Relaxed point defects in K2NbTaO6 (R3)

Each is one defect in a periodic cell, named by the atoms that it adds and removes. Nearby atoms may have rearranged, and its site needn't be the most stable one. Unless it was free, the lattice is the bulk crystal's, which may come from another functional.

Nb in place of one O atom (K12Nb7O35Ta6, charge -1, atomic moments summing to 1.7 μB), loosely relaxed in r2SCAN:
60
Lattice="-2.7238 -7.863 5.9153 -8.1714 1.5726 5.9153 -8.1714 -1.5726 -5.9153" pbc="T T T"
Nb -7.953 -1.432 -3.072
O -6.256 -1.513 -2.054
O -8.479 -3.081 -1.766
O -11.94 -1.113 -1.825
O -9.395 -5.723 -1.742
K -10.843 -3.166 -0.557
K -5.443 -3.329 -0.432
Nb -16.229 -0.034 0.023
K -8.186 -1.461 0.532
K -10.861 -6.184 0.615
K -13.335 -1.484 0.58
K -2.887 -1.482 0.579
O -12.274 -8.752 1.54
O -8.077 -6.272 1.634
O -16.059 -1.593 1.615
O -13.306 -6.272 1.661
O -15.337 -4.27 1.775
O -9.817 -4.119 1.792
O -12.463 -3.576 1.788
O -10.637 -1.589 1.822
O -4.448 -4.347 1.933
O -7.051 -3.53 1.858
O -5.121 -1.654 1.895
Nb -13.716 -4.694 2.778
Nb -8.264 -4.716 2.83
Ta -13.502 -7.852 2.911
Ta -8.168 -7.835 2.941
Nb -2.758 -4.71 2.937
Nb -10.863 0.06 2.941
Nb -5.382 -0.006 2.961
Ta -10.978 -3.117 3.12
Ta -16.413 -3.026 3.059
Ta -5.511 -3.157 3.187
O -11.961 -8.229 4.034
O -13.976 -6.297 4.015
O -6.558 -8.325 4.136
O -8.423 -6.312 4.126
O -14.853 -3.632 4.105
O -12.214 -4.209 4.155
O -6.78 -4.19 4.21
O -9.473 -3.755 4.192
O -11.227 -1.538 4.222
O -2.87 -6.303 4.315
O -3.953 -3.685 4.252
O -5.766 -1.564 4.273
O -9.325 0.537 4.277
O -6.589 0.974 4.332
K -16.214 -6.121 5.235
K -10.865 -6.177 5.307
K -5.517 -6.191 5.28
K -8.214 -1.778 5.393
K -13.614 -4.865 6.494
K -8.189 -4.878 6.503
O -15.031 -7.15 7.619
O -6.822 -6.87 7.636
O -9.543 -7.177 7.67
O -12.248 -6.869 7.716
O -10.626 -4.713 7.718
O -9.863 -1.907 7.777
Ta -10.787 -6.306 8.962

Nb in place of one O atom (K12Nb7O35Ta6, charge -3, atomic moments summing to 1.7 μB), loosely relaxed in r2SCAN:
60
Lattice="-2.7238 -7.863 5.9153 -8.1714 1.5726 5.9153 -8.1714 -1.5726 -5.9153" pbc="T T T"
Nb -8.033 -1.346 -3.122
O -6.307 -1.572 -2.089
O -8.709 -3.047 -1.898
O -11.888 -1.088 -1.789
O -9.327 -5.749 -1.743
O -3.834 -0.561 -1.724
K -10.978 -3.145 -0.575
K -5.29 -3.274 -0.46
Nb -10.867 -9.384 0.12
K -8.282 -1.871 0.406
K -10.852 -6.054 0.637
K -2.808 -1.6 0.591
K -13.387 -1.502 0.633
O -12.54 -8.867 1.599
O -8.194 -6.347 1.648
O -16.05 -1.577 1.581
O -13.335 -6.246 1.661
O -15.246 -4.167 1.718
O -9.689 -3.97 1.747
O -6.889 -3.695 1.77
O -12.381 -3.596 1.76
O -5.041 -1.675 1.836
O -10.631 -1.519 1.81
O -4.315 -4.463 1.929
O -7.334 -0.096 1.928
Nb -13.687 -4.657 2.771
Nb -8.189 -4.766 2.877
Nb -10.819 0.118 2.936
Nb -5.534 0.086 2.935
Ta -8.194 -7.867 2.99
Ta -13.592 -7.83 2.978
Nb -2.7 -4.795 3.011
Ta -16.417 -2.985 2.998
Ta -10.898 -3.109 3.093
Ta -5.437 -3.119 3.079
O -11.925 -7.982 3.958
O -14.07 -6.208 4.019
O -14.819 -3.483 4.047
O -12.178 -4.201 4.136
O -8.295 -6.362 4.216
O -6.718 -4.089 4.203
O -9.472 -3.811 4.216
O -3.872 -3.63 4.197
O -11.109 -1.558 4.223
O -5.734 -1.549 4.225
O -9.246 0.493 4.251
O -2.956 -6.293 4.353
O -6.637 1.022 4.51
K -16.276 -6.174 5.287
K -5.581 -6.2 5.265
K -8.155 -1.73 5.284
K -10.806 -6.145 5.399
K -8.066 -4.66 6.424
K -13.791 -4.76 6.47
O -15.064 -7.146 7.644
O -7.094 -6.66 7.73
O -9.787 -2.01 7.749
O -12.375 -6.561 7.804
O -10.229 -4.821 7.847
Ta -10.626 -6.415 8.892

Nb in place of one O atom (K12Nb7O35Ta6, charge +2, atomic moments summing to 0.9 μB), loosely relaxed in r2SCAN:
60
Lattice="-2.7238 -7.863 5.9153 -8.1714 1.5726 5.9153 -8.1714 -1.5726 -5.9153" pbc="T T T"
Nb -8.093 -1.568 -5.806
Nb -8.125 -1.533 -3.156
O -8.459 -3.126 -1.889
O -6.606 -1.089 -1.932
O -9.301 -5.822 -1.791
O -12.034 -1.056 -1.776
K -10.806 -3.103 -0.572
K -5.545 -3.163 -0.521
K -2.882 -1.651 0.519
K -8.171 -1.507 0.511
K -10.886 -6.087 0.571
K -13.379 -1.593 0.565
O -12.36 -8.828 1.497
O -16.08 -1.604 1.514
O -13.29 -6.307 1.675
O -7.85 -6.316 1.741
O -15.236 -4.229 1.707
O -9.732 -4.132 1.765
O -12.361 -3.61 1.751
O -6.958 -3.52 1.816
O -10.511 -1.583 1.821
O -4.338 -4.278 1.881
O -5.058 -1.615 1.871
O -6.983 0.503 1.95
Nb -13.627 -4.692 2.731
Nb -8.19 -4.672 2.777
Nb -2.718 -4.692 2.908
Nb -10.905 -0.002 2.859
Nb -5.376 -0.042 2.928
Ta -13.603 -7.808 2.98
Ta -16.348 -3.145 3.012
Ta -8.093 -7.8 3.101
Ta -10.919 -3.143 3.137
Ta -5.443 -3.159 3.174
O -12.031 -8.278 3.978
O -13.985 -6.265 4.034
O -14.769 -3.604 4.048
O -8.528 -6.242 4.125
O -12.118 -4.288 4.114
O -11.343 -1.544 4.149
O -6.599 -8.301 4.172
O -6.708 -4.19 4.172
O -9.384 -3.673 4.157
O -3.872 -3.664 4.226
O -5.708 -1.555 4.245
O -9.375 0.474 4.305
O -2.976 -6.349 4.417
O -6.67 1.028 4.415
K -5.587 -6.179 5.346
K -8.121 -1.766 5.335
K -10.898 -6.275 5.367
K -16.163 -6.17 5.352
K -13.564 -4.719 6.425
K -8.234 -4.782 6.47
O -15.148 -7.316 7.695
O -6.941 -6.807 7.676
O -9.784 -1.997 7.719
O -12.358 -6.742 7.797
O -10.541 -4.771 7.864
Ta -10.885 -6.321 9.068

Nb in place of one O atom (K12Nb7O35Ta6, charge +4, atomic moments summing to 0.8 μB), loosely relaxed in r2SCAN:
60
Lattice="-2.7238 -7.863 5.9153 -8.1714 1.5726 5.9153 -8.1714 -1.5726 -5.9153" pbc="T T T"
Nb -8.109 -1.597 -3.236
O -6.463 -1.128 -2.37
O -8.737 -3.089 -2.086
O -9.396 -5.869 -1.82
O -12.077 -0.95 -1.631
K -5.513 -3.27 -0.451
K -10.888 -3.13 -0.518
K -2.888 -1.635 0.536
K -8.168 -1.462 0.501
K -11 -6.091 0.571
K -13.421 -1.555 0.635
O -11.991 -8.571 1.263
O -16.239 -1.621 1.366
O -15.309 -4.213 1.721
O -13.37 -6.258 1.81
O -7.76 -6.326 1.838
O -12.425 -3.596 1.808
O -10.475 -1.681 1.827
O -4.46 -4.317 1.916
O -9.8 -4.25 1.85
O -7.054 -3.461 1.884
O -5.035 -1.621 1.92
Nb -13.716 -4.61 2.812
Nb -10.779 -0.096 2.845
Nb -8.22 -4.652 2.856
Nb -2.826 -4.729 2.887
Ta -16.489 -3.189 2.962
Nb -5.297 -0.039 2.988
Ta -13.647 -7.693 3.157
Ta -7.796 -7.719 3.209
Ta -10.964 -3.176 3.182
Ta -5.491 -3.131 3.211
O -11.974 -8.257 3.845
O -14.913 -3.511 4.054
O -6.298 -8.18 4.206
O -14.046 -6.172 4.183
O -12.234 -4.19 4.201
O -6.782 -4.095 4.242
O -9.472 -3.769 4.231
O -3.933 -3.703 4.242
O -11.323 -1.524 4.157
O -9.171 0.318 4.18
O -3.067 -6.475 4.319
O -8.4 -6.26 4.25
O -5.685 -1.511 4.292
O -6.668 1.078 4.345
K -10.859 -6.185 5.271
K -8.131 -1.885 5.323
K -16.246 -6.121 5.425
K -5.573 -5.989 5.435
Nb -8.193 1.484 5.842
K -13.533 -4.827 6.494
K -8.209 -4.844 6.567
O -9.497 -7.278 7.75
O -12.219 -6.941 7.651
O -9.9 -2.057 7.68
O -15.028 -7.309 7.75
O -6.711 -6.923 7.751
O -10.614 -4.771 7.756
Ta -10.802 -6.363 8.847

Nb in place of one O atom (K12Nb7O35Ta6, charge +6, atomic moments summing to 0.9 μB), loosely relaxed in r2SCAN:
60
Lattice="-2.7238 -7.863 5.9153 -8.1714 1.5726 5.9153 -8.1714 -1.5726 -5.9153" pbc="T T T"
O -10.036 -1.277 -4.249
Nb -8.514 -1.779 -3.308
O -9.328 -5.935 -1.876
O -8.63 -3.123 -1.909
O -12.106 -0.999 -1.717
O -4.701 -0.858 -1.152
K -5.332 -3.394 -0.637
K -10.977 -3.216 -0.608
K -8.356 -1.516 0.305
K -10.809 -6.319 0.445
K -2.668 -1.886 0.402
K -13.566 -1.475 0.799
O -9.763 -4.23 1.618
O -6.944 -3.291 1.614
O -16.047 -1.679 1.624
O -10.551 -1.652 1.584
O -4.302 -4.261 1.678
O -15.145 -4.201 1.704
O -12.391 -3.596 1.689
O -13.149 -6.371 1.759
O -6.881 0.335 1.809
O -4.956 -1.432 1.854
O -7.756 -6.259 2.116
O -9.717 -8.419 2.418
Nb -8.109 -4.392 2.566
Nb -2.667 -4.792 2.691
Nb -13.6 -4.694 2.722
Nb -10.763 -0.122 2.653
Ta -16.328 -3.241 3.032
Ta -10.904 -3.175 2.982
Ta -5.308 -3.2 2.993
Ta -13.61 -7.757 3.065
Ta -8.196 -7.732 3.243
Nb -5.481 -0.106 3.344
O -6.543 -4.329 3.898
O -9.208 -3.532 3.94
O -12.053 -8.3 3.977
O -3.064 -6.317 4.032
O -3.794 -3.671 4.027
O -11.196 -1.551 3.984
O -13.992 -6.232 4.105
O -12.1 -4.167 4.07
O -14.792 -3.654 4.074
O -9.552 0.583 4.059
O -5.701 -1.687 4.311
O -6.773 0.979 4.256
O -8.717 -6.597 4.717
K -16.327 -6.313 5.347
K -11.175 -6.157 5.284
K -5.271 -6.147 5.306
K -8.174 -1.454 5.28
K -8.24 -4.363 6.264
Nb -8.071 -7.667 6.367
K -13.691 -4.792 6.442
O -12.252 -6.896 7.532
O -7.085 -6.626 7.61
O -10.488 -4.87 7.603
O -9.6 -2.179 7.578
O -15.123 -7.172 8.025
Ta -10.927 -6.299 8.91

Nb in place of one O atom (K12Nb7O35Ta6, charge -2, atomic moments summing to 2.6 μB), loosely relaxed in r2SCAN:
60
Lattice="-2.7238 -7.863 5.9153 -8.1714 1.5726 5.9153 -8.1714 -1.5726 -5.9153" pbc="T T T"
Nb -8.036 -1.373 -3.098
O -6.336 -1.519 -2.05
O -8.662 -3.063 -1.871
O -11.89 -1.091 -1.792
O -9.337 -5.752 -1.735
O -3.857 -0.532 -1.743
K -10.962 -3.152 -0.584
K -5.315 -3.263 -0.459
Nb -10.85 -9.389 0.108
K -8.299 -1.837 0.408
K -10.88 -6.078 0.638
K -2.806 -1.582 0.604
K -13.381 -1.519 0.616
O -12.491 -8.829 1.583
O -16.096 -1.558 1.595
O -8.138 -6.313 1.656
O -13.359 -6.236 1.655
O -15.236 -4.133 1.718
O -9.7 -4.006 1.759
O -6.912 -3.689 1.769
O -12.37 -3.589 1.768
O -5.041 -1.686 1.845
O -10.621 -1.52 1.822
O -4.331 -4.465 1.933
O -7.32 -0.091 1.921
Nb -13.68 -4.653 2.769
Nb -8.195 -4.729 2.841
Nb -10.817 0.121 2.934
Nb -5.527 0.08 2.937
Ta -8.189 -7.864 2.969
Ta -13.596 -7.826 2.975
Nb -2.709 -4.8 2.997
Ta -16.419 -3.014 3.018
Ta -10.91 -3.095 3.112
Ta -5.427 -3.116 3.093
O -11.926 -8.018 3.96
O -14.036 -6.216 4.024
O -12.164 -4.198 4.141
O -14.822 -3.521 4.066
O -8.357 -6.328 4.16
O -6.737 -4.129 4.171
O -9.436 -3.779 4.191
O -3.88 -3.639 4.201
O -5.738 -1.562 4.232
O -11.127 -1.543 4.23
O -2.947 -6.301 4.35
O -9.258 0.511 4.258
O -6.642 0.998 4.51
K -16.258 -6.177 5.262
K -5.571 -6.208 5.27
K -8.155 -1.715 5.299
K -10.818 -6.169 5.409
K -13.758 -4.771 6.449
K -8.059 -4.66 6.439
O -15.081 -7.157 7.64
O -7.068 -6.679 7.723
O -12.374 -6.581 7.804
O -10.238 -4.823 7.842
O -9.792 -2.023 7.754
Ta -10.623 -6.417 8.888

Nb in place of one O atom (K12Nb7O35Ta6, charge -4, atomic moments summing to 0.9 μB), loosely relaxed in r2SCAN:
60
Lattice="-2.7238 -7.863 5.9153 -8.1714 1.5726 5.9153 -8.1714 -1.5726 -5.9153" pbc="T T T"
Nb -7.979 -1.333 -3.158
O -6.33 -1.483 -1.972
O -8.801 -3.063 -1.916
O -11.897 -1.1 -1.785
O -9.335 -5.778 -1.746
O -3.808 -0.537 -1.746
K -11.008 -3.152 -0.564
K -5.285 -3.277 -0.467
Nb -10.867 -9.375 0.141
K -8.271 -1.86 0.359
K -10.819 -6.041 0.639
K -2.809 -1.643 0.559
K -13.386 -1.505 0.627
O -12.598 -8.972 1.63
O -8.167 -6.324 1.648
O -16.007 -1.579 1.588
O -13.279 -6.28 1.683
O -15.232 -4.198 1.721
O -9.67 -3.942 1.742
O -6.868 -3.677 1.769
O -12.38 -3.616 1.755
O -5.01 -1.653 1.844
O -10.65 -1.522 1.788
O -4.298 -4.439 1.909
O -7.34 -0.109 1.929
Nb -13.693 -4.687 2.782
Nb -8.182 -4.748 2.891
Nb -10.815 0.117 2.919
Nb -5.541 0.11 2.936
Ta -13.551 -7.876 2.988
Ta -8.203 -7.856 2.962
Nb -2.698 -4.807 3.015
Ta -16.43 -2.972 3.003
Ta -10.904 -3.112 3.075
Ta -5.43 -3.105 3.07
O -11.918 -7.987 3.99
O -14.074 -6.212 4.024
O -14.833 -3.47 4.048
O -12.188 -4.185 4.142
O -8.324 -6.357 4.209
O -6.712 -4.073 4.212
O -9.484 -3.807 4.22
O -3.872 -3.633 4.191
O -11.12 -1.56 4.202
O -5.742 -1.543 4.222
O -9.233 0.455 4.218
O -2.987 -6.3 4.349
O -6.628 1.059 4.517
K -16.275 -6.176 5.3
K -5.589 -6.196 5.297
K -8.15 -1.731 5.296
K -10.811 -6.136 5.386
K -8.085 -4.651 6.419
K -13.791 -4.75 6.466
O -15.072 -7.154 7.636
O -9.769 -2.031 7.731
O -7.129 -6.623 7.751
O -12.378 -6.549 7.793
O -10.228 -4.834 7.848
Ta -10.629 -6.426 8.903

Nb in place of one K atom (K11Nb7O36Ta6, charge +4), loosely relaxed in r2SCAN:
60
Lattice="-2.7238 -7.863 5.9153 -8.1714 1.5726 5.9153 -8.1714 -1.5726 -5.9153" pbc="T T T"
Nb -8.207 -1.446 -3.184
O -9.454 -5.727 -2.535
O -8.649 -3.138 -2.126
O -12.02 -1.168 -1.74
O -6.695 -1.163 -1.718
O -3.913 -0.501 -1.684
K -10.774 -3.2 -0.608
K -5.57 -3.301 -0.509
K -13.455 -1.584 0.462
K -8.214 -1.636 0.538
K -2.82 -1.538 0.548
K -11.004 -6.203 0.684
O -15 -4.004 1.254
O -15.811 -1.357 1.529
O -13.357 -6.32 1.726
O -12.294 -3.582 1.701
O -12.536 -8.858 1.785
O -10.606 -1.619 1.764
O -9.717 -8.033 1.916
O -7.544 -6.336 1.944
O -6.876 -3.555 1.905
O -7.084 0.342 1.947
O -12.676 0.427 1.853
O -4.367 -4.362 1.963
O -9.713 -4.316 2.053
O -4.813 -1.662 2.249
Nb -13.615 -4.672 2.631
Ta -16.266 -2.96 2.572
Nb -11.165 -0.075 2.822
Nb -8.046 -4.787 2.867
Nb -5.366 0.06 2.894
Nb -2.941 -4.987 3.067
Ta -10.94 -3.119 3.071
Ta -13.633 -7.794 3.177
Ta -8.253 -7.842 3.288
Ta -5.473 -3.203 3.29
O -14.873 -3.555 3.744
O -12.083 -4.305 4.042
O -12.049 -8.23 4.14
O -14.083 -6.163 4.068
O -11.418 -1.567 4.146
O -8.648 -6.202 4.226
O -9.094 -3.06 4.167
O -6.721 -4.28 4.317
O -6.295 -1.624 4.325
O -3.131 -6.431 4.373
O -3.979 -3.766 4.366
O -8.773 -0.17 4.424
Nb -8.129 -1.769 5.178
K -16.408 -6.04 5.448
K -10.923 -6.344 5.504
K -5.546 -6.295 5.483
K -13.502 -4.853 6.428
K -8.264 -4.758 6.595
O -9.185 -1.84 6.765
O -7.039 -6.691 7.742
O -10.575 -4.932 7.888
O -12.524 -6.722 8.248
Ta -10.787 -6.448 9.199
O -9.13 -6.629 10.127

Nb in place of one K atom (K11Nb7O36Ta6, charge +3, atomic moments summing to 0.9 μB), loosely relaxed in r2SCAN:
60
Lattice="-2.7238 -7.863 5.9153 -8.1714 1.5726 5.9153 -8.1714 -1.5726 -5.9153" pbc="T T T"
O -9.845 -1.169 -4.021
Nb -8.184 -1.527 -3.108
O -9.426 -5.724 -2.535
O -8.511 -3.209 -2.021
O -12.099 -1.221 -1.715
O -6.663 -1.14 -1.683
O -9.335 -0.511 -1.674
K -10.706 -3.182 -0.571
K -5.553 -3.246 -0.534
K -13.433 -1.707 0.486
K -10.939 -6.203 0.633
K -8.181 -1.628 0.575
K -2.871 -1.589 0.554
O -14.927 -4.23 1.53
O -15.7 -1.429 1.632
O -12.269 -3.65 1.779
O -6.879 -3.579 1.844
O -10.592 -1.605 1.773
O -9.757 -8.09 1.937
O -13.146 -6.423 1.9
O -7.63 -6.361 1.888
O -4.329 -4.236 1.895
O -12.672 0.378 1.883
O -7.11 0.44 1.855
O -9.714 -4.296 1.978
O -4.916 -1.58 2.163
Ta -16.142 -3.049 2.642
Nb -13.526 -4.761 2.791
Nb -8.074 -4.782 2.833
Nb -11.08 -0.032 2.814
Nb -5.44 0.119 2.878
Nb -2.949 -4.906 3.026
Ta -10.897 -3.104 3.116
Ta -5.511 -3.159 3.238
Ta -13.614 -7.876 3.26
Ta -8.232 -7.846 3.262
O -14.799 -3.61 3.916
O -9.093 -3.133 4.097
O -11.392 -1.536 4.15
O -6.587 -8.294 4.199
O -14.005 -6.258 4.21
O -8.652 -6.204 4.194
O -12.003 -4.268 4.164
O -6.656 -4.347 4.227
O -6.429 -1.613 4.196
O -9.115 0.014 4.165
O -3.233 -6.369 4.279
O -3.975 -3.65 4.31
Nb -8.27 -1.571 5.05
K -10.962 -6.353 5.47
K -16.383 -6.195 5.48
K -5.541 -6.276 5.585
K -13.565 -4.707 6.413
K -8.288 -4.655 6.482
O -9.075 -1.801 6.748
O -7.07 -6.568 7.822
O -10.599 -4.823 7.812
O -12.559 -6.636 7.972
Ta -10.899 -6.383 9.066
O -9.299 -6.681 10.116

One interstitial K atom (K29Nb14O84Ta14, charge +1), relaxed in r2SCAN:
141
Lattice="10.8952 9.4355 0 -2.7238 14.1533 0 2.7238 7.863 11.8306" pbc="T T T"
K 2.711 7.852 0.475
K 8.181 7.862 0.471
K 0.016 12.602 0.474
K 5.441 12.557 0.467
K 2.684 17.295 0.478
K 8.17 17.277 0.472
K 0.013 3.153 0.641
O 3.898 9.927 1.618
O 1.172 10.543 1.627
O 3.064 12.586 1.618
O 1.112 5.203 1.802
O 3.919 5.903 1.806
O 0.376 7.785 1.772
O 5.869 7.821 1.787
O 9.3 9.876 1.803
O 6.682 10.601 1.777
O 8.578 12.522 1.81
O 6.54 14.586 1.809
O 1.106 14.675 1.763
O -1.518 15.307 1.803
O 3.911 15.347 1.792
O 9.349 15.305 1.802
O 5.882 17.243 1.814
O 0.374 17.28 1.795
O 3.825 19.312 1.81
O 9.267 19.299 1.791
O 6.637 20.051 1.812
O 8.603 21.953 1.804
Nb -0.004 9.404 2.745
Nb 5.466 9.46 2.744
Nb 2.692 14.174 2.741
Nb 2.719 4.744 2.791
Ta 2.714 11.012 2.812
Nb 8.155 14.141 2.789
Nb 5.443 18.867 2.779
Nb 8.184 23.572 2.784
Ta -0.022 6.277 3.142
Ta 5.446 6.315 3.142
Ta 8.19 10.997 3.144
Ta 5.429 15.715 3.145
Ta -0.009 15.751 3.138
Ta 8.185 20.427 3.143
O 1.625 9.814 3.955
O 4.298 10.655 3.956
O 2.24 12.558 3.959
O 5.016 7.936 4.11
O 6.975 9.858 4.122
O 9.759 10.528 4.147
O 4.236 14.532 4.108
O -1.192 14.614 4.146
O 9.694 14.578 4.146
O 1.584 15.268 4.12
O -0.388 17.34 4.148
O 5.028 17.314 4.138
O 10.488 17.331 4.122
O 6.996 19.288 4.137
O 4.305 20.01 4.135
O 9.804 19.989 4.114
O 1.552 5.816 4.153
O 7.808 12.591 4.154
O 6.997 15.232 4.155
O 1.524 19.348 4.154
O 7.817 22.026 4.151
K 2.712 7.74 5.399
K -0.099 12.646 5.39
K 5.555 12.629 5.389
K 10.893 12.57 5.407
K 2.708 17.342 5.386
K 8.131 17.263 5.386
K 5.487 22.006 5.382
K 2.722 11.004 5.925
K 5.542 9.361 6.414
K 8.202 14.171 6.424
K 2.732 14.264 6.406
K 0.006 18.821 6.426
K 10.786 18.814 6.412
K 5.447 18.868 6.4
K 8.134 23.59 6.423
O 6.511 11.452 7.716
O 9.358 12.174 7.702
O 0.442 14.05 7.724
O 5.857 14.087 7.712
O 11.318 14.099 7.703
O 3.861 16.189 7.689
O 9.314 16.196 7.691
O 1.206 16.837 7.688
O 6.656 16.883 7.699
O 12.113 16.928 7.723
O 3.122 18.798 7.69
O 8.55 18.821 7.688
O 1.108 20.891 7.711
O 6.561 20.908 7.691
O 3.93 21.568 7.685
O 9.381 21.603 7.714
O 5.817 23.545 7.686
O 9.284 25.587 7.705
O 3.204 9.427 7.87
O 1.126 11.36 7.876
O 3.835 12.204 7.876
Nb 5.459 15.728 8.687
Nb 10.914 15.722 8.685
Nb 2.732 20.413 8.683
Nb 8.154 20.438 8.685
Nb 10.891 25.125 8.686
Nb 5.43 25.167 8.683
Nb 2.729 10.991 9.035
Ta 2.719 17.269 9.037
Ta 8.187 17.293 9.042
Ta 5.436 22.02 9.038
Ta 8.17 26.722 9.05
Ta 2.755 7.836 9.071
Ta 5.444 12.602 9.067
Ta 10.874 21.979 9.071
O 7.042 12.139 10.041
O 10.489 14.172 10.034
O 1.534 16.128 10.034
O 12.451 16.12 10.042
O 7.001 16.154 10.04
O 4.301 16.808 10.037
O 9.776 16.849 10.034
O 2.339 18.867 10.037
O 7.778 18.893 10.032
O 4.255 20.866 10.028
O 7.017 21.565 10.033
O 5.023 23.616 10.031
O 10.488 23.595 10.048
O 6.984 25.568 10.033
O 9.758 26.268 10.035
O 5.073 14.198 10.062
O 9.674 20.858 10.059
O 1.603 21.509 10.058
O 2.39 9.396 10.218
O 4.286 11.485 10.208
O 1.52 12.082 10.218
K 5.436 18.852 11.181
K 2.732 14.159 11.333
K 8.176 14.151 11.335
K 10.894 18.882 11.343
K 2.703 23.556 11.331
K 8.163 23.584 11.335
K 10.911 28.285 11.332

One O vacancy (K28Nb14O83Ta14, charge +2), relaxed in r2SCAN:
139
Lattice="10.8952 9.4355 0 -2.7238 14.1533 0 2.7238 7.863 11.8306" pbc="T T T"
K 2.741 7.841 0.445
K 8.174 7.879 0.449
K 5.42 12.549 0.422
K 0.033 12.585 0.448
K 2.698 17.266 0.449
K 0.011 3.148 0.459
K 8.179 17.255 0.498
O 1.209 10.58 1.739
O 1.111 5.151 1.813
O 3.937 5.899 1.829
O 0.439 7.781 1.753
O 5.923 7.798 1.834
O 3.861 9.858 1.761
O 9.266 9.859 1.821
O 6.642 10.631 1.793
O 3.131 12.495 1.758
O 8.608 12.524 1.798
O 6.529 14.52 1.795
O 1.086 14.578 1.795
O -1.541 15.334 1.813
O 3.893 15.285 1.775
O 9.362 15.306 1.796
O 0.428 17.247 1.814
O 5.829 17.214 1.837
O 3.873 19.313 1.794
O 9.288 19.36 1.783
O 8.544 21.96 1.757
Nb 0.063 9.38 2.706
Nb 2.695 14.095 2.746
Nb 2.716 4.709 2.798
Nb 5.46 9.441 2.758
Nb 8.192 14.13 2.78
Nb 8.159 23.672 2.822
Nb 5.203 18.647 2.951
Ta -0.008 6.265 3.148
Ta 2.739 10.972 3.102
Ta 8.152 11.016 3.137
Ta 5.44 15.577 3.09
Ta 8.441 20.6 3.132
Ta 5.4 6.313 3.178
Ta 0.026 15.733 3.155
O 6.89 19.514 3.338
O 1.584 9.737 4.039
O 5.023 7.895 4.144
O 6.999 9.851 4.128
O 4.32 10.554 4.103
O 9.783 10.613 4.124
O 2.274 12.553 4.089
O 7.755 12.607 4.133
O 4.299 14.433 4.083
O 9.714 14.544 4.135
O 1.609 15.253 4.126
O 7.042 15.301 4.104
O 10.428 17.328 4.072
O 1.563 5.839 4.15
O -1.18 14.617 4.155
O 4.884 17.206 4.187
O -0.373 17.331 4.155
O 1.499 19.321 4.169
O 4.224 19.893 4.234
O 9.899 20.088 4.156
O 7.857 22.087 4.178
K 5.466 12.512 5.447
K 8.163 17.297 5.419
K 5.444 22.018 5.411
K 2.738 7.828 5.451
K 10.926 12.591 5.464
K 0.052 12.689 5.492
K 2.579 17.294 5.492
K 5.444 9.42 6.427
K 2.775 14.138 6.407
K 8.174 14.127 6.426
K 10.946 18.869 6.402
K 5.371 18.848 6.536
K -0.023 18.882 6.455
K 8.169 23.623 6.455
O 3.135 9.374 7.717
O 1.121 11.46 7.714
O 6.56 11.453 7.711
O 3.923 12.16 7.71
O 9.379 12.168 7.733
O 5.848 14.092 7.693
O 11.305 14.09 7.747
O 3.83 16.185 7.709
O 9.295 16.174 7.693
O 6.646 16.883 7.681
O 12.093 16.885 7.727
O 3.101 18.808 7.721
O 8.586 18.819 7.656
O 1.113 20.893 7.722
O 6.577 20.901 7.659
O 3.932 21.578 7.683
O 9.391 21.628 7.695
O 5.843 23.54 7.686
O 0.458 14.119 7.755
O 1.178 16.907 7.765
O 9.288 25.606 7.768
Nb 8.188 20.444 8.648
Nb 2.727 10.996 8.696
Nb 5.45 15.713 8.675
Nb 10.894 15.719 8.703
Nb 2.729 20.441 8.696
Nb 5.444 25.153 8.694
Nb 10.898 25.158 8.746
Ta 8.177 17.292 9.025
Ta 5.456 22.011 9.024
Ta 2.726 7.855 9.069
Ta 5.446 12.571 9.053
Ta 2.732 17.29 9.08
Ta 10.908 22.011 9.066
Ta 8.166 26.723 9.1
O 5.057 14.175 10.041
O 6.999 16.141 10.017
O 4.326 16.824 10.049
O 9.754 16.843 10.044
O 7.777 18.896 10.001
O 4.279 20.87 10.033
O 9.706 20.86 10.03
O 7.045 21.556 10.002
O 5.05 23.599 10.035
O 2.337 9.451 10.064
O 4.261 11.433 10.054
O 1.584 12.1 10.064
O 7.03 12.118 10.051
O 10.498 14.176 10.091
O 12.438 16.137 10.064
O 1.538 16.174 10.103
O 2.38 18.899 10.074
O 1.589 21.543 10.063
O 10.509 23.599 10.086
O 6.976 25.574 10.075
O 9.741 26.267 10.116
K 10.977 28.303 11.214
K 2.733 14.128 11.295
K 8.148 14.147 11.31
K 5.459 18.855 11.274
K 10.896 18.891 11.3
K 2.717 23.588 11.307
K 8.164 23.557 11.29
